Relaxed structures from a DFT study of these cases:
- an O vacancy with added S near the interface of amorphous Al2O3 on amorphous InGa3Zn2O8
- an O vacancy near the interface of amorphous Al2O3 on amorphous InGa3Zn2O8

They can include metastable forms and reference structures, such as a clean host or a free molecule. Learned potentials proposed many of the starting structures, and made any amorphous part.

A periodic cell (Al52Ga30In10O157SZn20, charge +2), relaxed in r2SCAN:
270
Lattice="11 0 0 0 11 0 0 0 25.3497" pbc="T T T"
O 7.882 9.41 0.23
Ga 8.368 3.912 0.252
O 0.309 9.949 0.295
In 2.525 3.926 0.451
Zn 7.583 0.361 0.722
Zn 3.642 0.692 0.716
O 5.602 7.206 0.683
Ga 9.607 9.13 0.931
Ga 5.55 5.249 0.969
Ga 3.461 7.365 1.011
O 8.979 5.473 1.145
O 5.829 3.219 1.22
O 3.697 5.488 1.177
O 1.542 7.761 1.213
In 0.01 6.224 1.274
O 8.984 2.827 1.629
O 3.03 2.315 1.674
Zn 10.925 2.896 1.715
O 3.335 10.086 1.706
O 0.393 1.023 1.794
Zn 1.475 9.749 1.902
O 8.999 10.591 2.125
O 6.27 0.374 2.174
O 0.811 4.477 2.318
O 9.864 7.821 2.316
Ga 6.037 2.113 2.629
Zn 8.317 6.42 2.743
O 6.024 5.52 2.799
O 3.959 7.82 2.789
O 7.264 8.009 3.06
Ga 10.295 0.404 3.162
Zn 8.685 3.689 3.282
Ga 5.644 7.288 3.349
Ga 2.826 2.027 3.444
Ga 3.889 9.856 3.427
In 7.293 10.02 3.427
O 0.389 9.857 3.581
O 0.945 6.727 3.845
O 4.643 2.564 3.861
Zn 4.761 4.594 3.882
Ga 10.726 8.101 3.924
O 7.265 2.479 3.959
O 2.913 0.353 4.093
Ga 1.27 4.823 4.065
O 9.99 1.882 4.277
O 8.726 5.263 4.296
Zn 2.784 7.149 4.299
O 5.446 9.767 4.388
O 1.754 2.955 4.566
O 3.105 5.23 4.689
O 8.64 10.708 4.892
O 2.972 8.914 5.018
Zn 1.647 10.372 5.072
Ga 8.297 1.543 5.211
O 5.211 7.212 5.173
Ga 5.469 2.466 5.559
O 5.872 4.276 5.614
O 10.01 8.003 5.575
Zn 10.689 2.921 5.817
O 0.498 4.705 5.795
Ga 4.646 8.844 5.946
O 6.646 1.181 6.141
In 7.776 5.016 6.163
Zn 4.77 5.857 6.404
O 8.735 2.899 6.506
In 2.425 3.872 6.505
Zn 10.706 6.334 6.498
In 9.045 9.543 6.603
O 0.58 10.316 6.609
O 4.018 2.436 6.723
O 4.509 10.429 6.971
O 7.014 9.131 7.14
O 0.927 2.467 7.374
O 1.32 7.032 7.361
Ga 6.287 10.802 7.355
O 9.136 5.835 7.457
Zn 1.508 0.613 7.643
Ga 0.878 8.746 7.615
O 6.29 5.966 7.662
O 4.186 8.004 7.747
O 3.624 5.076 7.762
O 8.761 0.201 7.994
O 10.129 8.826 8.296
Ga 4.379 1.885 8.429
In 7.952 2.166 8.428
Zn 2.816 6.71 8.627
Ga 3.821 9.753 8.63
O 6.046 1.126 8.692
In 6.125 7.806 8.72
O 3.07 0.701 8.836
Ga 5.384 4.789 8.92
O 2.009 9.421 8.86
Ga 0.305 2.675 9.124
O 7.061 3.937 9.11
Zn 8.726 5.013 9.103
O 9.606 3.207 9.506
O 0.182 0.824 9.558
O 5.415 9.652 9.628
O 4.431 3.248 9.67
Ga 9.494 7.868 9.663
Ga 9.526 10.918 9.703
O 1.534 3.888 9.77
O 7.745 7.464 9.934
O 4.885 6.257 9.991
O 9.955 6.202 10.334
Zn 1.794 10.957 10.25
O 8.146 0.986 10.437
Zn 6.225 0.207 10.537
O 2.052 6.843 10.546
Ga 2.976 3.239 10.778
O 9.807 9.393 10.813
In 0.678 5.329 11.087
O 2.87 9.774 11.277
O 2.324 1.642 11.444
Zn 8.166 6.345 11.472
In 9.07 2.599 11.59
Ga 4.373 6.211 11.728
Ga 2.163 8.217 11.78
O 5.15 0.943 12.004
O 3.328 4.611 12.017
O 10.964 3.467 12.072
O 8.132 4.489 12.1
Zn 3.524 0.107 12.488
O 10.233 0.848 12.489
O 6.106 6.419 12.566
Ga 9.879 8.979 12.613
Ga 0.972 1.407 12.739
O 3.57 7.486 12.843
O 8.476 7.745 12.852
O 0.609 8.255 12.904
O 7.805 1.708 13.139
Al 6.885 4.911 13.218
O 0.574 5.642 13.181
Ga 6.013 1.875 13.283
O 5.668 3.674 13.443
O 1.871 10.969 13.55
Ga 6.792 8.118 13.563
O 6.617 9.929 13.746
Al 0.449 4.007 13.762
Zn 3.755 3.982 13.759
Ga 9.001 0.592 14.018
O 1.575 2.654 13.96
Al 0.669 7.019 14.218
O 9.633 9.87 14.215
S 9.742 2.715 14.745
Al 3.75 7.559 14.659
O 7.406 5.63 14.758
O 4.17 5.728 14.954
O 5.507 1.384 15.06
O 5.735 7.619 15.07
O 3.384 9.311 15.104
O 2.107 6.936 15.181
Al 1.989 10.485 15.217
Al 6.413 10.815 15.245
O 10.268 7.217 15.254
O 1.031 4.439 15.524
O 3.355 3.446 15.604
Al 5.787 5.837 15.719
Al 9.921 8.961 15.748
O 8.036 0.324 15.822
Al 1.662 2.655 15.834
Al 2.587 5.29 15.84
Al 8.684 6.476 15.756
O 2.251 1.003 16.107
O 10.728 2.275 16.085
O 8.259 8.23 16.075
O 0.569 9.689 16.058
Al 4.845 2.671 16.201
O 5.8 4.16 16.494
O 5.743 9.811 16.497
O 8.947 5.073 16.824
Al 6.593 8.252 16.807
Al 4.089 9.338 16.757
Al 9.57 3.439 16.88
O 4.235 7.644 17.118
O 7.945 2.765 17.199
O 6.78 6.384 17.18
Al 7.975 1.036 17.494
Al 7.264 4.416 17.455
O 2.702 5.378 17.596
O 2.869 10.171 17.587
O 4.388 1.905 17.682
O 1.572 2.727 17.814
Al 1.116 9.608 17.822
Al 2.738 0.997 17.954
Al 3.015 7.029 18.221
O 1.51 7.921 18.213
O 10.357 9.088 18.323
O 6.58 0.491 18.383
O 9.482 0.764 18.411
O 10.168 3.397 18.502
Al 1.484 4.423 18.503
O 6.975 8.536 18.516
O 1.011 0.279 18.613
O 0.211 5.639 18.6
Al 0.01 1.833 18.682
Al 7.37 6.843 19
Al 10.891 7.399 19.007
O 7.61 4.813 19.142
O 9.124 6.822 19.102
Al 5.229 1.499 19.245
Al 9.568 5.038 19.175
Al 9.591 10.267 19.418
O 4.759 9.341 19.61
Al 6.468 9.985 19.557
O 3.469 0.904 19.689
O 3.56 6.799 19.852
O 6.063 2.889 20.143
O 6.053 6.442 20.122
O 2.072 4.296 20.186
O 0.633 1.943 20.335
O 8.104 10.181 20.279
Al 1.133 0.182 20.54
Al 6.225 4.69 20.586
Al 4.999 7.847 20.64
O 2.177 9.73 20.597
O 5.779 0.442 20.678
O 0.339 7.425 20.722
Al 3.868 10.433 20.724
O 9.917 4.729 20.849
O 10.562 10.413 20.843
Al 3.097 5.551 20.979
Al 1.473 3.055 21.345
O 4.509 4.598 21.446
O 6.4 8.72 21.421
Al 6.677 1.79 21.512
Al 1.836 8.178 21.592
Al 0.206 5.831 21.715
O 3.724 8.291 21.895
Al 7.759 9.634 21.932
O 8.354 2.363 21.976
O 7.287 4.9 22.065
O 1.968 6.315 22.074
Al 8.923 4.175 22.214
O 1.159 0.427 22.328
O 2.844 2.445 22.301
O 0.635 4.049 22.482
O 4.022 10.932 22.521
Al 4.267 3.394 22.718
Al 10.75 10.232 22.652
O 9.224 9.087 22.756
O 7.226 0.15 22.867
O 5.747 2.459 22.876
O 9.943 6.05 22.927
Al 2.622 0.838 23.11
O 0.926 8.863 23.069
O 5.105 6.448 23.337
Al 8.576 1.429 23.5
Al 6.666 5.808 23.468
Al 4.305 7.955 23.505
Al 5.494 10.847 23.544
Al 9.353 7.513 23.609
O 10.064 0.528 23.906
O 9.347 3.716 23.956
O 7.665 7.162 24.038
Al 0.103 4.029 24.125
O 5.522 9.167 24.098
O 4.147 3.528 24.464
O 2.986 8.059 24.654
O 2.189 0.596 24.755
Al 5.786 2.618 24.803
O 6.715 4.622 24.838
Al 1.157 8.43 24.816
O 5.199 0.889 24.925
O 7.601 1.956 24.892
O 0.997 5.224 25.035
O 10.365 7.762 25.035
O 0.588 2.647 25.12
Al 6.675 8.235 25.084
Al 0.482 0.802 25.273

A periodic cell (Al52Ga30In10O157SZn20, charge +2), relaxed in r2SCAN:
270
Lattice="11 0 0 0 11 0 0 0 25.3497" pbc="T T T"
O 7.853 9.368 0.213
Ga 8.325 3.889 0.273
O 0.273 9.901 0.272
In 2.506 3.908 0.435
Zn 7.497 0.298 0.661
Zn 3.603 0.686 0.698
O 5.588 7.19 0.692
Ga 9.576 9.095 0.919
Ga 5.532 5.237 0.956
Ga 3.434 7.345 1.002
O 8.938 5.466 1.125
O 5.81 3.208 1.212
O 3.676 5.47 1.163
O 1.511 7.724 1.193
In 10.977 6.192 1.251
O 8.993 2.83 1.64
O 3.007 2.307 1.679
Zn 10.938 2.872 1.715
O 3.3 10.089 1.708
O 0.372 0.991 1.757
Zn 1.449 9.701 1.88
O 8.973 10.553 2.12
O 6.265 0.369 2.184
O 0.789 4.475 2.33
O 9.854 7.792 2.314
Ga 6.039 2.11 2.627
Zn 8.29 6.416 2.743
O 6.015 5.526 2.788
O 3.933 7.824 2.777
Ga 10.28 0.381 3.127
O 7.249 8.015 3.079
Zn 8.697 3.707 3.288
Ga 5.621 7.298 3.328
Ga 3.869 9.879 3.427
Ga 2.835 2.042 3.458
In 7.288 10.026 3.454
O 0.372 9.838 3.564
O 4.654 2.578 3.876
Zn 4.77 4.608 3.891
O 0.948 6.734 3.872
Ga 10.705 8.085 3.937
O 7.268 2.488 3.959
O 2.896 0.369 4.102
Ga 1.269 4.838 4.078
O 10.026 1.868 4.242
O 8.732 5.279 4.3
Zn 2.791 7.161 4.32
O 5.424 9.809 4.4
O 1.757 2.964 4.588
O 3.113 5.232 4.692
O 8.644 10.718 4.923
O 2.946 8.941 5.022
Zn 1.601 10.384 5.049
Ga 8.339 1.563 5.184
O 5.159 7.258 5.156
Ga 5.516 2.513 5.564
O 5.912 4.324 5.617
O 10.057 8.052 5.623
Zn 10.772 2.899 5.801
O 0.537 4.723 5.832
Ga 4.609 8.889 5.954
O 6.702 1.248 6.184
In 7.823 5.033 6.205
Zn 4.812 5.901 6.402
O 8.824 2.905 6.459
In 2.469 3.908 6.523
Zn 10.759 6.366 6.55
O 0.603 10.382 6.637
In 9.116 9.615 6.671
O 4.08 2.483 6.757
O 4.515 10.483 6.983
O 7.077 9.224 7.166
O 0.997 2.466 7.413
O 1.374 7.088 7.398
Ga 6.285 10.856 7.357
O 9.188 5.843 7.481
Zn 1.664 0.631 7.631
O 6.323 6.081 7.649
Ga 0.916 8.799 7.639
O 3.671 5.127 7.773
O 4.209 8.076 7.778
O 8.879 0.267 8.122
In 8.027 2.206 8.368
O 10.194 8.882 8.363
Ga 4.476 1.966 8.474
O 6.131 1.163 8.729
Zn 2.865 6.752 8.672
In 6.184 7.891 8.717
Ga 3.868 9.811 8.673
O 2.037 9.568 8.841
O 3.161 0.789 8.894
O 7.105 3.987 8.888
Ga 5.433 4.867 8.9
Ga 0.373 2.722 9.155
Zn 8.79 5.057 9.157
O 9.646 3.234 9.468
O 5.465 9.72 9.649
O 4.511 3.332 9.704
Ga 9.601 0.001 9.832
O 0.236 0.941 9.803
O 1.573 3.957 9.821
Ga 9.583 7.982 9.781
O 4.926 6.325 9.994
O 7.8 7.675 9.956
Zn 1.883 0.029 10.296
O 9.974 6.273 10.369
Zn 6.328 0.229 10.561
O 8.217 1.036 10.632
O 2.043 6.936 10.584
Ga 3.039 3.327 10.798
O 9.918 9.495 10.944
In 0.699 5.414 11.162
O 2.971 9.805 11.277
O 2.491 1.71 11.519
Zn 8.1 6.499 11.451
In 9.146 2.69 11.572
Ga 4.451 6.276 11.749
O 7.992 4.549 11.781
Ga 2.202 8.284 11.862
O 10.957 3.543 12.046
O 3.39 4.686 12.036
O 5.401 0.99 12.107
Zn 3.719 0.132 12.471
O 6.175 6.469 12.568
Ga 1.109 1.391 12.764
Ga 9.9 9.104 12.781
O 10.323 0.985 12.854
O 3.6 7.498 12.882
O 8.529 7.829 12.888
O 0.643 8.299 12.993
Al 7.035 4.95 13.207
O 0.459 5.649 13.278
Ga 6.192 1.947 13.41
O 5.781 3.722 13.452
O 2.036 10.964 13.517
O 8.175 2.045 13.635
Ga 6.845 8.116 13.658
Al 0.245 3.994 13.803
Zn 3.865 4.055 13.758
O 6.623 9.928 13.787
O 1.426 2.693 13.977
Al 0.62 7.045 14.293
S 8.713 3.531 14.357
O 9.737 9.893 14.443
Ga 9.584 0.741 14.629
O 7.421 5.864 14.719
Al 3.746 7.503 14.713
O 4.177 5.691 14.976
O 5.606 1.406 15.106
O 5.694 7.638 15.111
O 3.401 9.246 15.128
O 2.088 6.822 15.186
Al 2.063 10.435 15.179
Al 6.506 10.803 15.285
O 10.289 7.224 15.423
O 3.291 3.416 15.54
O 0.811 4.295 15.644
Al 5.803 5.854 15.712
Al 1.513 2.507 15.796
Al 2.503 5.162 15.82
O 8.103 0.328 15.914
O 10.563 1.864 15.883
Al 8.669 6.525 15.866
Al 9.981 8.95 16.013
O 2.325 0.95 16.05
O 8.248 8.277 16.117
O 0.698 9.647 16.057
Al 4.811 2.688 16.193
O 5.836 4.148 16.439
O 5.761 9.815 16.519
Al 9.641 3.29 16.572
O 8.96 4.99 16.753
Al 6.602 8.255 16.82
Al 4.117 9.298 16.774
O 4.193 7.59 17.113
O 8.004 2.714 17.181
O 6.823 6.377 17.155
Al 7.317 4.328 17.4
Al 7.972 1.028 17.568
O 2.63 5.286 17.566
O 2.937 10.168 17.617
O 4.399 1.926 17.682
O 1.59 2.598 17.748
Al 1.207 9.589 17.793
Al 2.759 0.997 17.921
O 10.284 9.065 18.117
Al 2.963 6.938 18.178
O 1.491 7.903 18.215
O 10.301 3.378 18.25
O 6.563 0.468 18.407
Al 1.355 4.312 18.419
O 9.465 0.728 18.465
O 0.199 5.635 18.549
O 6.939 8.49 18.539
O 1.001 0.205 18.58
Al -0.001 1.754 18.582
Al 10.861 7.36 18.938
Al 9.555 4.981 19.003
Al 7.339 6.781 18.972
O 9.1 6.788 18.973
O 7.603 4.761 19.086
Al 5.22 1.484 19.251
Al 9.561 10.192 19.376
O 4.726 9.296 19.601
Al 6.435 9.938 19.569
O 3.445 0.906 19.673
O 3.528 6.731 19.805
O 1.996 4.221 20.114
O 6.026 6.376 20.098
O 6.07 2.829 20.169
O 0.573 1.885 20.264
O 8.084 10.135 20.271
Al 1.103 0.13 20.491
Al 6.199 4.625 20.569
Al 4.961 7.79 20.607
O 2.179 9.702 20.585
O 5.717 0.388 20.671
O 9.882 4.698 20.71
O 0.267 7.421 20.669
Al 3.865 10.434 20.692
O 10.564 10.29 20.782
Al 3.034 5.471 20.902
Al 1.408 2.993 21.288
O 4.458 4.551 21.415
O 6.37 8.668 21.401
Al 1.803 8.136 21.547
Al 6.678 1.689 21.564
Al 0.139 5.792 21.603
O 3.682 8.187 21.875
Al 7.707 9.62 21.933
O 8.352 2.358 21.951
O 7.267 4.871 22.039
O 1.887 6.242 21.985
Al 8.931 4.193 22.136
O 1.101 0.401 22.282
O 2.78 2.421 22.283
O 0.519 3.972 22.415
O 3.972 10.892 22.512
Al 10.71 10.191 22.614
Al 4.224 3.353 22.696
O 9.186 9.061 22.748
O 7.132 0.135 22.812
O 9.853 5.964 22.841
O 5.714 2.436 22.875
O 0.892 8.819 23.036
Al 2.566 0.799 23.073
Al 6.641 5.765 23.444
O 5.073 6.39 23.374
Al 4.273 7.903 23.485
Al 5.452 10.811 23.528
Al 8.717 1.665 23.559
Al 9.323 7.461 23.565
O 10.064 0.54 23.901
O 9.324 3.584 23.931
O 7.639 7.123 24.011
Al 0.092 3.969 24.089
O 5.486 9.124 24.078
O 4.109 3.483 24.449
O 2.955 8.024 24.638
O 2.161 0.549 24.726
Al 5.758 2.587 24.787
O 6.701 4.594 24.825
Al 1.125 8.389 24.787
O 5.191 0.846 24.933
O 7.579 1.946 24.901
O 0.954 5.186 25
O 10.337 7.702 24.996
O 0.592 2.616 25.106
Al 6.647 8.196 25.056
Al 0.46 0.762 25.253

A periodic cell (Al52Ga30In10O157SZn20, charge +4), relaxed in r2SCAN:
270
Lattice="11 0 0 0 11 0 0 0 25.3497" pbc="T T T"
Ga 8.32 3.764 0.197
O 7.858 9.367 0.216
O 0.258 9.857 0.259
In 2.507 3.884 0.43
Zn 7.544 0.3 0.745
Zn 3.588 0.677 0.704
O 5.575 7.141 0.677
Ga 9.569 9.073 0.931
Ga 5.537 5.201 0.978
Ga 3.395 7.294 1.031
O 5.804 3.195 1.21
O 3.673 5.428 1.205
O 1.491 7.698 1.224
In 10.973 6.154 1.313
O 8.892 5.269 1.373
O 9.022 2.727 1.587
O 0.372 0.922 1.749
O 2.986 2.293 1.691
Zn 10.975 2.805 1.734
O 3.293 10.088 1.725
Zn 1.436 9.721 1.869
O 8.971 10.526 2.137
O 6.275 0.387 2.229
O 9.833 7.761 2.335
O 0.743 4.431 2.381
Ga 6.058 2.131 2.647
O 6.007 5.528 2.813
Zn 8.27 6.503 2.844
O 3.908 7.808 2.786
O 7.186 8.057 3.011
Zn 8.665 3.874 3.061
Ga 10.277 0.351 3.154
Ga 5.591 7.299 3.345
Ga 3.852 9.878 3.443
Ga 2.84 2.042 3.473
In 7.275 10.04 3.507
O 0.38 9.812 3.569
O 7.374 2.618 3.849
O 4.666 2.578 3.881
Zn 4.748 4.608 3.897
O 0.927 6.699 3.871
Ga 10.712 8.078 3.949
O 2.894 0.373 4.125
Ga 1.263 4.815 4.115
O 10.086 1.854 4.244
O 8.724 5.279 4.314
Zn 2.753 7.162 4.325
O 5.402 9.778 4.411
O 1.791 2.979 4.62
O 3.119 5.254 4.75
O 8.669 10.757 4.905
O 2.929 8.933 5.029
Ga 8.348 1.629 5.105
Zn 1.589 10.393 5.059
O 5.178 7.262 5.181
Ga 5.429 2.513 5.607
O 5.879 4.306 5.631
O 10.037 8.043 5.622
Zn 10.776 2.859 5.818
O 0.515 4.707 5.868
O 6.662 1.229 6.015
Ga 4.582 8.888 5.976
In 7.805 4.958 6.212
Zn 4.774 5.897 6.385
O 8.806 2.898 6.451
In 2.437 3.909 6.587
Zn 10.747 6.37 6.561
O 0.582 10.375 6.633
In 9.154 9.659 6.668
O 4.027 2.475 6.797
O 4.507 10.492 6.981
O 7.1 9.26 7.142
Ga 6.288 10.885 7.26
O 0.99 2.442 7.429
O 1.386 7.078 7.376
O 9.164 5.833 7.461
O 6.301 6.102 7.608
Ga 0.922 8.79 7.634
Zn 1.666 0.604 7.661
O 3.687 5.139 7.784
O 4.213 8.086 7.787
O 8.933 0.286 8.115
O 10.203 8.854 8.349
In 8.065 2.211 8.388
Ga 4.492 1.963 8.502
O 6.166 1.176 8.65
Zn 2.876 6.773 8.689
In 6.205 7.928 8.699
Ga 3.884 9.836 8.694
O 7.121 4.033 8.793
O 2.041 9.601 8.806
O 3.186 0.786 8.925
Ga 5.434 4.881 8.903
Ga 0.385 2.723 9.178
Zn 8.82 5.077 9.175
O 9.658 3.253 9.47
O 4.547 3.341 9.714
O 5.485 9.73 9.653
Ga 9.614 0.008 9.837
O 0.247 0.949 9.833
O 1.603 3.966 9.795
Ga 9.598 7.982 9.784
O 7.82 7.619 9.909
O 4.939 6.341 9.981
Zn 1.888 0.032 10.313
O 10.002 6.273 10.368
Zn 6.351 0.236 10.538
O 8.219 1.063 10.6
O 2.051 6.949 10.566
Ga 3.058 3.335 10.796
O 9.91 9.498 10.937
In 0.729 5.414 11.164
O 2.995 9.798 11.25
Zn 8.106 6.5 11.45
O 2.509 1.723 11.515
In 9.161 2.691 11.584
Ga 4.463 6.281 11.738
O 7.987 4.543 11.755
Ga 2.214 8.289 11.856
O 10.992 3.53 12.021
O 3.389 4.701 12.025
O 5.413 0.998 12.078
Zn 3.73 0.138 12.448
O 6.184 6.474 12.552
Ga 1.11 1.415 12.742
O 10.319 1.013 12.839
Ga 9.906 9.098 12.774
O 3.6 7.489 12.875
O 8.529 7.832 12.873
O 0.651 8.289 12.977
Al 7.035 4.949 13.19
O 0.457 5.631 13.28
Ga 6.189 1.954 13.391
O 5.777 3.729 13.439
O 2.025 10.965 13.475
O 8.173 2.048 13.633
Ga 6.842 8.123 13.643
Al 0.234 3.977 13.791
Zn 3.86 4.064 13.752
O 6.621 9.932 13.776
O 1.433 2.696 13.98
S 8.732 3.535 14.337
Al 0.623 7.037 14.279
O 9.757 9.903 14.425
Ga 9.588 0.749 14.616
O 7.423 5.861 14.704
Al 3.738 7.478 14.702
O 4.181 5.679 14.982
O 5.607 1.413 15.088
O 5.691 7.636 15.099
O 3.373 9.227 15.098
Al 2.042 10.425 15.13
O 2.082 6.788 15.179
Al 6.508 10.814 15.271
O 10.294 7.234 15.402
O 3.276 3.416 15.54
O 0.743 4.249 15.683
Al 5.812 5.843 15.701
Al 1.512 2.467 15.794
Al 2.491 5.14 15.831
Al 8.677 6.534 15.834
O 8.113 0.327 15.896
O 10.582 1.841 15.883
O 2.342 0.913 16.036
Al 9.983 8.955 15.994
O 8.247 8.284 16.087
O 0.704 9.642 16.051
Al 4.815 2.694 16.173
O 5.864 4.136 16.428
Al 9.755 3.354 16.546
O 5.748 9.826 16.503
O 8.994 5.021 16.746
Al 4.103 9.294 16.721
Al 6.591 8.255 16.772
O 6.829 6.384 17.14
O 4.188 7.595 17.105
O 8.1 2.74 17.157
Al 7.361 4.326 17.369
Al 8.027 1.06 17.527
O 2.602 5.274 17.574
O 4.403 1.929 17.66
O 1.609 2.556 17.747
O 2.973 10.148 17.65
Al 1.224 9.582 17.78
Al 2.776 0.982 17.91
O 10.281 9.055 18.11
Al 2.963 6.929 18.171
O 1.494 7.899 18.216
O 10.371 3.392 18.256
O 6.592 0.522 18.362
Al 1.317 4.28 18.414
O 9.463 0.712 18.5
O 6.932 8.516 18.492
O 1.014 0.179 18.595
Al 0.013 1.731 18.589
O 0.197 5.641 18.596
Al 7.342 6.803 18.932
Al 10.86 7.369 18.926
Al 9.548 4.986 19.031
O 9.099 6.8 19.007
O 7.612 4.765 19.067
Al 5.223 1.519 19.221
Al 6.462 10.023 19.433
Al 9.544 10.153 19.381
O 3.496 0.901 19.663
O 4.825 9.3 19.723
O 3.543 6.734 19.801
O 6.049 2.884 20.134
O 1.992 4.192 20.107
O 6.047 6.401 20.081
O 0.574 1.853 20.281
O 8.046 10.009 20.277
Al 1.089 0.096 20.501
Al 6.22 4.666 20.546
O 2.213 9.693 20.61
O 5.796 0.43 20.655
O 9.868 4.646 20.728
O 0.277 7.424 20.664
Al 4.974 7.76 20.664
Al 3.883 10.459 20.703
O 10.549 10.251 20.789
Al 3.028 5.451 20.863
Al 1.397 2.98 21.295
O 4.462 4.577 21.43
Al 6.647 1.792 21.497
Al 0.122 5.769 21.592
Al 1.812 8.12 21.561
O 6.346 8.505 21.653
O 1.875 6.228 21.942
O 3.675 8.123 21.919
O 8.324 2.309 21.994
O 7.262 4.853 22.039
Al 7.699 9.53 21.951
Al 8.926 4.154 22.176
O 1.103 0.35 22.295
O 2.779 2.395 22.277
O 0.534 3.973 22.433
O 4.002 10.881 22.512
Al 10.715 10.137 22.621
Al 4.21 3.35 22.688
O 9.854 6.008 22.795
O 9.19 9.022 22.757
O 7.187 0.057 22.886
O 5.699 2.416 22.865
Al 2.57 0.774 23.074
O 0.887 8.766 23.053
O 5.084 6.373 23.434
Al 8.517 1.303 23.472
Al 6.67 5.743 23.461
Al 4.275 7.896 23.534
Al 9.326 7.442 23.584
Al 5.457 10.793 23.563
O 10.028 0.453 23.882
O 9.324 3.75 23.956
Al 0.086 3.953 24.105
O 7.655 7.085 24.079
O 5.46 9.119 24.152
O 4.103 3.48 24.443
O 2.154 0.524 24.727
O 2.939 7.972 24.668
Al 5.739 2.58 24.784
O 6.7 4.559 24.828
Al 1.108 8.335 24.807
O 5.174 0.85 24.941
O 7.582 1.906 24.879
O 0.943 5.16 25.047
O 10.317 7.636 25.042
O 0.568 2.578 25.103
Al 6.653 8.184 25.09
Al 0.437 0.726 25.23
